Relaxed crystal structures

SrNi2P2 (P4/mmm), relaxed in r2SCAN:
{"group": "P4/mmm", "cell": {"a": 3.826, "c": 5.718}, "sites": [["Sr", "1a", 0, 0, 0], ["Ni", "2e", 0, 0.5, 0.5], ["P", "2h", 0.5, 0.5, 0.2883]]}
